Relaxed point defects in Nb3AlC2 (P63/mmc)

Each is one defect in a periodic cell, named by the atoms that it adds and removes. Nearby atoms may have rearranged, and its site needn't be the most stable one. Unless it was free, the lattice is the bulk crystal's, which may come from another functional.

As in place of one Al atom (Al17AsC36Nb54), relaxed in r2SCAN:
108
Lattice="-4.6688 -8.0865 0 -9.3375 0 0 0 0 -19.2218" pbc="T T T"
Nb -6.222 -5.392 -19.209
Nb -3.113 -5.392 -19.209
Nb -7.781 -2.692 -19.209
Nb -1.554 -2.692 -19.209
Nb -9.336 0.001 -19.211
Nb -6.227 0 -19.209
Nb -3.108 0 -19.209
C -12.452 -7.189 -17.879
C -9.336 -7.189 -17.898
C -6.221 -7.189 -17.879
C -10.894 -4.491 -17.898
C -7.778 -4.491 -17.899
C -4.667 -4.499 -17.888
C -9.336 -1.793 -17.879
C -6.23 -1.793 -17.888
C -3.105 -1.793 -17.888
Nb -6.219 -3.591 -16.654
Nb -3.116 -3.591 -16.653
Nb -4.667 -0.903 -16.653
Nb -10.883 -6.283 -16.649
Nb -7.79 -6.283 -16.649
Nb -4.668 -6.314 -16.599
Nb -9.336 -3.605 -16.649
Nb -7.801 -0.886 -16.599
Nb -1.534 -0.886 -16.599
Al -10.799 -8.057 -14.416
Al -7.869 -8.056 -14.416
Al -9.335 -5.39 -14.415
Al -12.377 -5.324 -14.416
Al -6.293 -5.324 -14.416
Al -10.911 -2.787 -14.416
Al -7.757 -2.788 -14.416
Al -4.666 -2.694 -14.416
As -0.001 -0.001 -14.416
Nb -10.881 -6.282 -12.182
Nb -7.787 -6.282 -12.182
Nb -4.665 -6.312 -12.232
Nb -9.334 -3.603 -12.182
Nb -6.217 -3.589 -12.177
Nb -3.114 -3.589 -12.178
Nb -7.799 -0.884 -12.232
Nb -4.665 -0.902 -12.178
Nb -1.531 -0.884 -12.232
C -12.45 -7.188 -10.952
C -6.219 -7.188 -10.952
C -9.334 -1.792 -10.952
C -9.334 -7.188 -10.933
C -10.892 -4.489 -10.933
C -7.776 -4.489 -10.933
C -4.665 -4.498 -10.944
C -6.228 -1.791 -10.944
C -3.103 -1.791 -10.944
Nb -14.003 -8.084 -9.62
Nb -10.893 -8.085 -9.622
Nb -7.775 -8.085 -9.623
Nb -12.449 -5.391 -9.622
Nb -9.334 -5.389 -9.607
Nb -6.22 -5.391 -9.622
Nb -10.889 -2.69 -9.623
Nb -7.779 -2.691 -9.622
Nb -4.665 -2.693 -9.592
C -10.891 -6.288 -8.295
C -7.777 -6.288 -8.295
C -4.665 -6.291 -8.3
C -9.334 -3.591 -8.295
C -6.222 -3.592 -8.299
C -3.108 -3.592 -8.299
C -7.781 -0.895 -8.3
C -4.665 -0.896 -8.299
C -1.55 -0.895 -8.3
Nb -12.446 -7.186 -7.054
Nb -9.334 -7.189 -7.051
Nb -6.223 -7.186 -7.054
Nb -10.893 -4.489 -7.051
Nb -7.776 -4.489 -7.051
Nb -4.665 -4.491 -7.052
Nb -9.334 -1.796 -7.054
Nb -6.223 -1.795 -7.052
Nb -3.108 -1.795 -7.052
Al -14.004 -8.085 -4.805
Al -9.335 -5.39 -4.805
Al -6.22 -5.392 -4.805
Al -3.113 -5.392 -4.805
Al -7.779 -2.691 -4.805
Al -4.666 -2.694 -4.805
Al -1.554 -2.691 -4.805
Al -6.225 0 -4.805
Al -3.108 0 -4.805
Nb -12.448 -7.187 -2.555
Nb -9.336 -7.19 -2.558
Nb -6.225 -7.187 -2.555
Nb -10.895 -4.491 -2.558
Nb -7.778 -4.491 -2.558
Nb -4.668 -4.493 -2.558
Nb -9.336 -1.797 -2.555
Nb -6.225 -1.796 -2.558
Nb -3.111 -1.796 -2.558
C -10.894 -6.29 -1.314
C -7.779 -6.29 -1.314
C -4.668 -6.292 -1.31
C -9.336 -3.592 -1.314
C -6.224 -3.594 -1.311
C -3.111 -3.594 -1.31
C -7.783 -0.896 -1.31
C -4.668 -0.897 -1.31
C -1.552 -0.896 -1.31
Nb -9.336 -5.391 -0.002
Nb -4.667 -2.695 -0.017

As in place of one C atom (Al18AsC35Nb54), relaxed in r2SCAN:
108
Lattice="-4.6688 -8.0865 0 -9.3375 0 0 0 0 -19.2218" pbc="T T T"
Nb -10.896 -8.085 -19.212
Nb -7.779 -8.085 -19.212
Nb -9.338 -5.389 -19.212
Nb -10.892 -2.696 -19.212
Nb -7.783 -2.696 -19.212
Nb -4.669 -2.698 -19.212
C -12.451 -7.187 -17.896
C -9.338 -7.188 -17.893
C -6.224 -7.187 -17.896
C -10.896 -4.494 -17.895
C -7.78 -4.494 -17.895
C -4.669 -4.494 -17.896
C -9.338 -1.795 -17.895
C -6.225 -1.797 -17.893
C -3.112 -1.797 -17.893
Nb -10.895 -6.29 -16.655
Nb -7.78 -6.29 -16.655
Nb -4.669 -6.29 -16.659
Nb -9.338 -3.594 -16.654
Nb -6.224 -3.594 -16.655
Nb -3.113 -3.594 -16.655
Nb -7.781 -0.898 -16.655
Nb -4.669 -0.899 -16.656
Nb -1.556 -0.898 -16.655
Al -4.669 -8.084 -14.431
Al -9.338 -5.397 -14.438
Al -6.223 -5.392 -14.431
Al -3.114 -5.392 -14.431
Al -7.776 -2.693 -14.438
Al -4.669 -2.682 -14.431
Al -1.561 -2.693 -14.438
Al -6.213 -0.007 -14.431
Al -3.125 -0.007 -14.431
Nb -10.888 -6.299 -12.207
Nb -7.787 -6.299 -12.207
Nb -4.669 -6.29 -12.205
Nb -9.338 -3.594 -12.205
Nb -6.22 -3.585 -12.207
Nb -3.118 -3.585 -12.207
Nb -7.771 -0.899 -12.207
Nb -4.669 -0.899 -12.179
Nb -1.567 -0.899 -12.207
C -12.438 -7.195 -10.976
C -6.237 -7.195 -10.976
C -10.862 -4.474 -10.986
C -7.813 -4.474 -10.986
C -4.669 -4.478 -10.976
C -9.338 -1.833 -10.986
C -9.338 -7.188 -10.945
C -6.225 -1.797 -10.945
C -3.113 -1.797 -10.945
Nb -12.362 -5.34 -9.757
Nb -6.313 -5.34 -9.757
Nb -9.338 -0.102 -9.757
Nb -10.895 -8.086 -9.615
Nb -7.78 -8.086 -9.615
Nb -9.338 -5.397 -9.611
Nb -7.776 -2.692 -9.611
Nb -4.669 -2.697 -9.615
Nb -1.562 -2.692 -9.611
C -10.894 -6.281 -8.301
C -7.781 -6.281 -8.301
C -9.338 -3.594 -8.293
C -6.233 -3.599 -8.301
C -3.105 -3.599 -8.301
C -7.789 -0.903 -8.301
C -4.669 -0.899 -8.299
C -1.549 -0.903 -8.301
As -4.669 -6.29 -8.181
Nb -10.887 -4.489 -7.058
Nb -7.788 -4.489 -7.058
Nb -9.338 -1.805 -7.058
Nb -9.338 -7.201 -7.037
Nb -6.214 -1.791 -7.037
Nb -3.124 -1.791 -7.037
Nb -12.269 -7.292 -6.888
Nb -6.406 -7.292 -6.888
Nb -4.669 -4.284 -6.888
Al -12.407 -5.366 -4.776
Al -9.338 -5.403 -4.793
Al -6.268 -5.366 -4.776
Al -7.771 -2.69 -4.793
Al -1.566 -2.69 -4.793
Al -9.338 -0.05 -4.776
Al -4.669 -2.604 -4.742
Al -6.146 -0.046 -4.742
Al -3.191 -0.046 -4.742
Nb -12.446 -7.19 -2.568
Nb -6.229 -7.19 -2.568
Nb -4.669 -4.488 -2.568
Nb -9.338 -7.186 -2.532
Nb -10.888 -4.489 -2.545
Nb -7.787 -4.489 -2.545
Nb -9.338 -1.803 -2.545
Nb -6.227 -1.798 -2.532
Nb -3.11 -1.798 -2.532
C -10.898 -6.288 -1.311
C -7.777 -6.288 -1.311
C -4.669 -6.29 -1.327
C -9.338 -3.594 -1.301
C -6.224 -3.598 -1.311
C -3.114 -3.598 -1.311
C -7.784 -0.895 -1.311
C -4.669 -0.899 -1.302
C -1.553 -0.895 -1.311
Nb -4.669 -8.085 0
Nb -6.224 -5.392 0
Nb -3.114 -5.392 0

Ag in place of one Nb atom (AgAl18C36Nb53), relaxed in r2SCAN:
108
Lattice="-4.6688 -8.0865 0 -9.3375 0 0 0 0 -19.2218" pbc="T T T"
Nb -4.669 -8.08 -19.217
Nb -9.338 -5.393 -19.211
Nb -6.219 -5.394 -19.217
Nb -3.119 -5.394 -19.217
Nb -7.779 -2.694 -19.211
Nb -1.558 -2.694 -19.211
C -12.418 -7.207 -17.934
C -9.338 -7.185 -17.898
C -6.257 -7.207 -17.934
C -10.9 -4.496 -17.894
C -7.775 -4.496 -17.894
C -4.669 -4.455 -17.934
C -9.338 -1.789 -17.894
C -6.227 -1.798 -17.898
C -3.11 -1.798 -17.898
Nb -10.919 -6.31 -16.706
Nb -7.756 -6.31 -16.706
Nb -9.338 -3.594 -16.673
Nb -6.195 -3.606 -16.706
Nb -3.143 -3.606 -16.706
Nb -7.776 -0.867 -16.706
Nb -4.669 -0.899 -16.679
Nb -1.561 -0.867 -16.706
Ag -4.669 -6.29 -16.129
Al -10.905 -8.08 -14.438
Al -7.77 -8.08 -14.438
Al -9.338 -5.415 -14.432
Al -12.367 -5.343 -14.379
Al -6.308 -5.343 -14.379
Al -7.761 -2.684 -14.432
Al -4.669 -2.708 -14.438
Al -1.577 -2.684 -14.432
Al -9.338 -0.096 -14.379
Nb -10.889 -6.294 -12.166
Nb -7.786 -6.294 -12.166
Nb -4.669 -6.29 -12.169
Nb -9.338 -3.594 -12.186
Nb -6.223 -3.588 -12.166
Nb -3.114 -3.588 -12.166
Nb -7.775 -0.9 -12.166
Nb -4.669 -0.899 -12.182
Nb -1.563 -0.9 -12.166
C -12.448 -7.189 -10.933
C -9.338 -7.191 -10.931
C -6.227 -7.189 -10.933
C -10.891 -4.491 -10.935
C -7.784 -4.491 -10.935
C -4.669 -4.491 -10.933
C -9.338 -1.801 -10.935
C -6.222 -1.796 -10.931
C -3.115 -1.796 -10.931
Nb -9.338 -5.39 -9.611
Nb -6.225 -5.391 -9.611
Nb -3.113 -5.391 -9.611
Nb -7.782 -2.696 -9.611
Nb -4.669 -2.695 -9.609
Nb -1.556 -2.696 -9.611
Nb -6.225 0 -9.609
Nb -3.113 0 -9.609
Nb 0 0 -9.611
C -10.894 -6.289 -8.285
C -7.781 -6.289 -8.285
C -4.669 -6.29 -8.285
C -9.338 -3.594 -8.288
C -6.225 -3.595 -8.285
C -3.113 -3.595 -8.285
C -7.782 -0.898 -8.285
C -4.669 -0.899 -8.283
C -1.556 -0.898 -8.285
Nb -12.449 -7.188 -7.046
Nb -9.338 -7.187 -7.046
Nb -6.226 -7.188 -7.046
Nb -10.893 -4.492 -7.046
Nb -7.782 -4.492 -7.046
Nb -4.669 -4.492 -7.046
Nb -9.338 -1.798 -7.046
Nb -6.226 -1.797 -7.046
Nb -3.112 -1.797 -7.046
Al -10.897 -8.084 -4.808
Al -7.778 -8.084 -4.808
Al -12.447 -5.389 -4.801
Al -9.338 -5.384 -4.803
Al -6.228 -5.389 -4.801
Al -10.888 -2.699 -4.803
Al -7.787 -2.699 -4.803
Al -4.669 -2.7 -4.808
Al -9.338 -0.003 -4.801
Nb -12.455 -7.185 -2.567
Nb -9.338 -7.186 -2.566
Nb -6.22 -7.185 -2.567
Nb -4.669 -4.498 -2.567
Nb -6.227 -1.798 -2.566
Nb -3.11 -1.798 -2.566
Nb -10.902 -4.497 -2.548
Nb -7.773 -4.497 -2.548
Nb -9.338 -1.787 -2.548
C -4.669 -0.899 -1.377
C -10.89 -6.292 -1.339
C -7.785 -6.292 -1.339
C -4.669 -6.29 -1.335
C -9.338 -3.594 -1.321
C -6.225 -3.589 -1.339
C -3.113 -3.589 -1.339
C -7.777 -0.9 -1.339
C -1.56 -0.9 -1.339
Nb -4.669 -2.672 -0.049
Nb -6.205 -0.012 -0.049
Nb -3.133 -0.012 -0.049

Ag in place of one Al atom (AgAl17C36Nb54), relaxed in r2SCAN:
108
Lattice="-4.6688 -8.0865 0 -9.3375 0 0 0 0 -19.2218" pbc="T T T"
Nb -4.669 -2.696 -19.217
C -12.445 -7.185 -17.908
C -9.338 -7.189 -17.9
C -6.23 -7.185 -17.908
C -10.895 -4.492 -17.9
C -7.78 -4.492 -17.9
C -4.669 -4.493 -17.894
C -9.338 -1.803 -17.908
C -6.225 -1.797 -17.894
C -3.112 -1.797 -17.894
Nb -10.893 -6.289 -16.669
Nb -7.782 -6.289 -16.669
Nb -4.669 -6.28 -16.705
Nb -9.338 -3.594 -16.669
Nb -6.228 -3.596 -16.661
Nb -3.11 -3.596 -16.661
Nb -7.773 -0.903 -16.705
Nb -4.669 -0.895 -16.661
Nb -1.564 -0.903 -16.705
Al -9.338 -5.391 -14.416
Al -6.188 -5.436 -14.416
Al -3.15 -5.436 -14.416
Al -4.669 -2.696 -14.416
Al -7.802 -2.641 -14.416
Al -1.536 -2.641 -14.416
Al -6.283 -0.01 -14.416
Al -3.055 -0.01 -14.416
Ag 0 0 -14.416
Nb -10.893 -6.289 -12.164
Nb -7.782 -6.289 -12.164
Nb -9.338 -3.594 -12.164
Nb -6.228 -3.596 -12.172
Nb -3.11 -3.596 -12.172
Nb -4.669 -0.895 -12.172
Nb -4.669 -6.28 -12.127
Nb -7.773 -0.903 -12.127
Nb -1.564 -0.903 -12.127
C -12.445 -7.185 -10.925
C -9.338 -7.189 -10.932
C -6.23 -7.185 -10.925
C -10.895 -4.492 -10.932
C -7.78 -4.492 -10.932
C -4.669 -4.493 -10.938
C -9.338 -1.803 -10.925
C -6.225 -1.797 -10.938
C -3.112 -1.797 -10.938
Nb -10.893 -8.085 -9.606
Nb -7.782 -8.085 -9.606
Nb -12.448 -5.391 -9.606
Nb -9.338 -5.391 -9.611
Nb -6.227 -5.391 -9.606
Nb -10.892 -2.697 -9.606
Nb -7.783 -2.697 -9.606
Nb -4.669 -2.696 -9.616
Nb 0 0 -9.599
C -10.892 -6.289 -8.279
C -7.783 -6.289 -8.279
C -4.669 -6.289 -8.276
C -9.338 -3.596 -8.279
C -6.223 -3.593 -8.279
C -3.115 -3.593 -8.279
C -7.781 -0.899 -8.276
C -4.669 -0.901 -8.279
C -1.557 -0.899 -8.276
Nb -12.45 -7.188 -7.039
Nb -9.338 -7.188 -7.044
Nb -6.225 -7.188 -7.039
Nb -10.894 -4.492 -7.044
Nb -7.781 -4.492 -7.044
Nb -4.669 -4.492 -7.043
Nb -9.338 -1.797 -7.039
Nb -6.224 -1.797 -7.043
Nb -3.113 -1.797 -7.043
Al -9.338 -5.391 -4.805
Al -6.226 -5.388 -4.805
Al -3.112 -5.388 -4.805
Al -7.779 -2.697 -4.805
Al -4.669 -2.696 -4.805
Al -1.558 -2.697 -4.805
Al -6.222 -0.001 -4.805
Al -3.115 -0.001 -4.805
Al 0 0 -4.805
Nb -12.45 -7.188 -2.572
Nb -9.338 -7.188 -2.567
Nb -6.225 -7.188 -2.572
Nb -10.894 -4.492 -2.567
Nb -7.781 -4.492 -2.567
Nb -4.669 -4.492 -2.567
Nb -9.338 -1.797 -2.572
Nb -6.224 -1.797 -2.567
Nb -3.113 -1.797 -2.567
C -10.892 -6.289 -1.332
C -7.783 -6.289 -1.332
C -4.669 -6.289 -1.334
C -9.338 -3.596 -1.332
C -6.223 -3.593 -1.332
C -3.115 -3.593 -1.332
C -7.781 -0.899 -1.334
C -4.669 -0.901 -1.332
C -1.557 -0.899 -1.334
Nb -10.893 -8.085 -0.005
Nb -7.782 -8.085 -0.005
Nb -12.448 -5.391 -0.005
Nb -9.338 -5.391 0
Nb -6.227 -5.391 -0.005
Nb -10.892 -2.697 -0.005
Nb -7.783 -2.697 -0.005
Nb 0 0 -0.012

Ag in place of one C atom (AgAl18C35Nb54), relaxed in r2SCAN:
108
Lattice="-4.6688 -8.0865 0 -9.3375 0 0 0 0 -19.2218" pbc="T T T"
Nb -10.897 -8.085 -19.211
Nb -7.778 -8.085 -19.211
Nb -9.338 -5.388 -19.213
Nb -10.891 -2.697 -19.213
Nb -7.784 -2.697 -19.213
Nb -4.669 -2.699 -19.211
C -12.451 -7.187 -17.894
C -9.338 -7.187 -17.889
C -6.224 -7.187 -17.894
C -10.896 -4.494 -17.893
C -7.779 -4.494 -17.893
C -4.669 -4.494 -17.894
C -9.338 -1.794 -17.893
C -6.226 -1.798 -17.889
C -3.112 -1.798 -17.889
Nb -10.895 -6.29 -16.654
Nb -7.78 -6.29 -16.654
Nb -4.669 -6.29 -16.662
Nb -9.338 -3.594 -16.657
Nb -6.224 -3.595 -16.654
Nb -3.113 -3.595 -16.654
Nb -7.782 -0.898 -16.654
Nb -4.669 -0.899 -16.657
Nb -1.556 -0.898 -16.654
Al -4.669 -8.075 -14.428
Al -9.338 -5.388 -14.437
Al -6.215 -5.397 -14.428
Al -3.123 -5.397 -14.428
Al -10.891 -2.697 -14.437
Al -7.784 -2.697 -14.437
Al -4.669 -2.681 -14.429
Al -6.212 -0.007 -14.429
Al -3.125 -0.007 -14.429
Nb -10.885 -6.3 -12.214
Nb -7.79 -6.3 -12.214
Nb -4.669 -6.29 -12.169
Nb -9.338 -3.594 -12.197
Nb -6.22 -3.581 -12.214
Nb -3.117 -3.581 -12.214
Nb -7.768 -0.901 -12.214
Nb -4.669 -0.899 -12.178
Nb -1.57 -0.901 -12.214
C -12.436 -7.196 -10.971
C -9.338 -7.188 -10.957
C -6.239 -7.196 -10.971
C -10.871 -4.479 -11.002
C -7.804 -4.479 -11.002
C -4.669 -4.477 -10.971
C -9.338 -1.824 -11.002
C -6.225 -1.797 -10.957
C -3.113 -1.797 -10.957
Nb -12.327 -5.32 -9.774
Nb -6.348 -5.32 -9.774
Nb -9.338 -0.142 -9.774
Nb -10.905 -8.08 -9.622
Nb -7.77 -8.08 -9.622
Nb -9.338 -5.404 -9.604
Nb -7.77 -2.689 -9.604
Nb -4.669 -2.708 -9.622
Nb -1.567 -2.689 -9.604
C -10.9 -6.283 -8.301
C -7.775 -6.283 -8.301
C -9.338 -3.594 -8.276
C -6.227 -3.602 -8.301
C -3.11 -3.602 -8.301
C -7.79 -0.896 -8.301
C -4.669 -0.899 -8.306
C -1.548 -0.896 -8.301
Ag -4.669 -6.29 -8.109
Nb -10.902 -4.497 -7.074
Nb -7.773 -4.497 -7.074
Nb -9.338 -1.788 -7.074
Nb -9.338 -7.214 -7.041
Nb -6.202 -1.784 -7.041
Nb -3.135 -1.784 -7.041
Nb -12.172 -7.348 -6.87
Nb -6.503 -7.348 -6.87
Nb -4.669 -4.172 -6.87
Al -12.429 -5.379 -4.794
Al -9.338 -5.417 -4.803
Al -6.246 -5.379 -4.794
Al -7.758 -2.682 -4.803
Al -1.579 -2.682 -4.803
Al -9.338 -0.024 -4.794
Al -4.669 -2.579 -4.721
Al -6.124 -0.059 -4.721
Al -3.214 -0.059 -4.721
Nb -12.446 -7.19 -2.569
Nb -6.229 -7.19 -2.569
Nb -4.669 -4.488 -2.569
Nb -9.338 -7.183 -2.519
Nb -10.889 -4.49 -2.544
Nb -7.786 -4.49 -2.544
Nb -9.338 -1.803 -2.544
Nb -6.229 -1.8 -2.519
Nb -3.108 -1.8 -2.519
C -10.9 -6.286 -1.312
C -7.775 -6.286 -1.312
C -4.669 -6.29 -1.331
C -9.338 -3.594 -1.307
C -6.225 -3.602 -1.312
C -3.113 -3.602 -1.312
C -7.788 -0.895 -1.312
C -4.669 -0.899 -1.299
C -1.55 -0.895 -1.312
Nb -4.669 -8.085 0
Nb -6.224 -5.392 0
Nb -3.114 -5.392 0

Zr in place of one Nb atom (Al18C36Nb53Zr), relaxed in r2SCAN:
108
Lattice="-4.6688 -8.0865 0 -9.3375 0 0 0 0 -19.2218" pbc="T T T"
Nb -9.338 -5.391 -19.218
C -12.424 -7.173 -17.871
C -9.338 -7.184 -17.887
C -6.251 -7.173 -17.871
C -10.89 -4.495 -17.887
C -7.785 -4.495 -17.887
C -4.669 -4.49 -17.895
C -9.338 -1.827 -17.871
C -6.223 -1.798 -17.895
C -3.115 -1.798 -17.895
Nb -6.225 -3.594 -16.657
Nb -3.113 -3.594 -16.657
Nb -4.669 -0.899 -16.657
Nb -10.885 -6.285 -16.646
Nb -7.79 -6.285 -16.646
Nb -4.669 -6.283 -16.648
Nb -9.338 -3.604 -16.646
Nb -7.776 -0.902 -16.648
Nb -1.562 -0.902 -16.648
Al -9.338 -5.391 -14.405
Al -6.227 -5.389 -14.414
Al -3.111 -5.389 -14.414
Al -7.78 -2.698 -14.414
Al -4.669 -2.696 -14.415
Al -1.557 -2.698 -14.414
Al -6.222 0 -14.414
Al -3.115 0 -14.414
Al 0 0 -14.414
Nb -10.894 -6.29 -12.173
Nb -7.781 -6.29 -12.173
Nb -4.669 -6.289 -12.175
Nb -9.338 -3.593 -12.173
Nb -6.225 -3.594 -12.174
Nb -3.113 -3.594 -12.174
Nb -7.781 -0.899 -12.175
Nb -4.669 -0.899 -12.174
Nb -1.557 -0.899 -12.175
C -12.451 -7.188 -10.934
C -9.338 -7.188 -10.934
C -6.225 -7.188 -10.934
C -10.894 -4.492 -10.934
C -7.781 -4.492 -10.934
C -4.669 -4.493 -10.934
C -9.338 -1.796 -10.934
C -6.225 -1.797 -10.934
C -3.112 -1.797 -10.934
Nb -9.338 -5.391 -9.611
Nb -6.225 -5.391 -9.611
Nb -3.113 -5.391 -9.611
Nb -7.781 -2.695 -9.611
Nb -4.669 -2.696 -9.611
Nb -1.556 -2.695 -9.611
Nb -6.225 0 -9.611
Nb -3.112 0 -9.611
Nb 0 0 -9.611
C -10.894 -6.29 -8.288
C -7.781 -6.29 -8.288
C -4.669 -6.29 -8.288
C -9.338 -3.594 -8.288
C -6.225 -3.594 -8.288
C -3.112 -3.594 -8.288
C -7.782 -0.898 -8.288
C -4.669 -0.898 -8.288
C -1.556 -0.898 -8.288
Nb -12.449 -7.188 -7.046
Nb -9.338 -7.188 -7.048
Nb -6.226 -7.188 -7.046
Nb -10.893 -4.493 -7.048
Nb -7.782 -4.493 -7.048
Nb -4.669 -4.493 -7.048
Nb -9.338 -1.798 -7.046
Nb -6.225 -1.797 -7.048
Nb -3.112 -1.797 -7.048
Al -9.338 -5.391 -4.807
Al -6.226 -5.388 -4.808
Al -3.111 -5.388 -4.808
Al -7.78 -2.698 -4.808
Al -4.669 -2.696 -4.817
Al -1.558 -2.698 -4.808
Al -6.222 0 -4.808
Al -3.115 0 -4.808
Al 0 0 -4.808
Nb -12.444 -7.185 -2.574
Nb -9.338 -7.188 -2.565
Nb -6.231 -7.185 -2.574
Nb -10.894 -4.493 -2.565
Nb -7.781 -4.493 -2.565
Nb -4.669 -4.483 -2.576
Nb -9.338 -1.803 -2.574
Nb -6.216 -1.802 -2.576
Nb -3.121 -1.802 -2.576
C -4.669 -6.26 -1.351
C -7.755 -0.914 -1.351
C -1.582 -0.914 -1.351
C -10.892 -6.288 -1.327
C -7.783 -6.288 -1.327
C -9.338 -3.597 -1.327
C -6.221 -3.592 -1.334
C -3.116 -3.592 -1.334
C -4.669 -0.903 -1.334
Nb -6.231 -5.381 0
Nb -3.107 -5.381 0
Nb -7.776 -2.705 0
Nb -4.669 -2.696 -0.004
Nb -1.562 -2.705 0
Nb -6.213 0 0
Nb -3.124 0 0
Zr 0 0 0

Zr in place of one Al atom (Al17C36Nb54Zr), relaxed in r2SCAN:
108
Lattice="-4.6688 -8.0865 0 -9.3375 0 0 0 0 -19.2218" pbc="T T T"
Nb -9.338 -5.391 -19.219
C -12.447 -7.186 -17.928
C -9.34 -7.184 -17.898
C -6.233 -7.189 -17.928
C -10.892 -4.497 -17.898
C -7.781 -4.492 -17.899
C -4.667 -4.481 -17.929
C -9.342 -1.804 -17.928
C -6.214 -1.801 -17.929
C -3.113 -1.797 -17.925
Nb -10.913 -6.301 -16.654
Nb -7.774 -6.296 -16.665
Nb -4.675 -6.264 -16.727
Nb -9.34 -3.585 -16.665
Nb -6.219 -3.591 -16.673
Nb -3.116 -3.59 -16.674
Nb -7.762 -0.917 -16.727
Nb -4.667 -0.904 -16.674
Nb -1.577 -0.911 -16.714
Zr -13.902 -8.027 -14.415
Al -9.336 -5.39 -14.416
Al -6.175 -5.381 -14.416
Al -3.171 -5.344 -14.416
Al -7.747 -2.658 -14.416
Al -4.663 -2.692 -14.416
Al -1.573 -2.656 -14.415
Al -6.213 -0.075 -14.416
Al -3.087 -0.034 -14.415
Nb -10.912 -6.3 -12.177
Nb -7.773 -6.296 -12.166
Nb -9.339 -3.584 -12.166
Nb -6.218 -3.59 -12.158
Nb -3.115 -3.589 -12.157
Nb -4.666 -0.903 -12.157
Nb -4.675 -6.264 -12.104
Nb -7.762 -0.916 -12.104
Nb -1.577 -0.91 -12.116
C -12.445 -7.185 -10.904
C -9.339 -7.184 -10.933
C -6.233 -7.188 -10.903
C -10.891 -4.496 -10.933
C -7.78 -4.492 -10.932
C -4.666 -4.48 -10.902
C -9.341 -1.804 -10.903
C -6.213 -1.801 -10.902
C -3.112 -1.797 -10.906
Nb -10.885 -8.081 -9.587
Nb -7.784 -8.08 -9.586
Nb -12.441 -5.386 -9.587
Nb -9.337 -5.391 -9.612
Nb -6.229 -5.387 -9.585
Nb -10.89 -2.701 -9.586
Nb -7.779 -2.701 -9.585
Nb -4.665 -2.693 -9.598
Nb 0.001 0.001 -9.588
C -10.889 -6.287 -8.272
C -7.782 -6.288 -8.272
C -4.667 -6.285 -8.266
C -9.336 -3.596 -8.272
C -6.222 -3.593 -8.266
C -3.11 -3.593 -8.264
C -7.777 -0.899 -8.266
C -4.667 -0.897 -8.264
C -1.557 -0.899 -8.267
Nb -12.448 -7.187 -7.033
Nb -9.335 -7.185 -7.038
Nb -6.222 -7.187 -7.032
Nb -10.89 -4.492 -7.038
Nb -7.78 -4.492 -7.039
Nb -4.666 -4.491 -7.032
Nb -9.336 -1.795 -7.032
Nb -6.223 -1.796 -7.032
Nb -3.111 -1.796 -7.033
Al -10.888 -8.082 -4.805
Al -7.783 -8.084 -4.805
Al -12.444 -5.388 -4.805
Al -9.335 -5.39 -4.805
Al -6.227 -5.388 -4.805
Al -10.893 -2.699 -4.805
Al -7.78 -2.699 -4.805
Al -4.667 -2.694 -4.805
Al 0.001 0.001 -4.805
Nb -12.449 -7.188 -2.577
Nb -9.336 -7.185 -2.571
Nb -6.223 -7.188 -2.577
Nb -10.891 -4.493 -2.571
Nb -7.781 -4.492 -2.57
Nb -4.667 -4.492 -2.578
Nb -9.337 -1.796 -2.577
Nb -6.224 -1.796 -2.578
Nb -3.112 -1.797 -2.576
C -10.89 -6.287 -1.338
C -7.783 -6.288 -1.337
C -4.668 -6.286 -1.344
C -9.337 -3.596 -1.337
C -6.223 -3.593 -1.343
C -3.111 -3.594 -1.345
C -7.778 -0.9 -1.344
C -4.668 -0.898 -1.345
C -1.558 -0.9 -1.342
Nb -10.886 -8.082 -0.023
Nb -7.785 -8.081 -0.023
Nb -12.442 -5.387 -0.023
Nb -6.23 -5.387 -0.024
Nb -10.891 -2.701 -0.023
Nb -7.781 -2.702 -0.024
Nb -4.666 -2.694 -0.011
Nb 0 0 -0.022
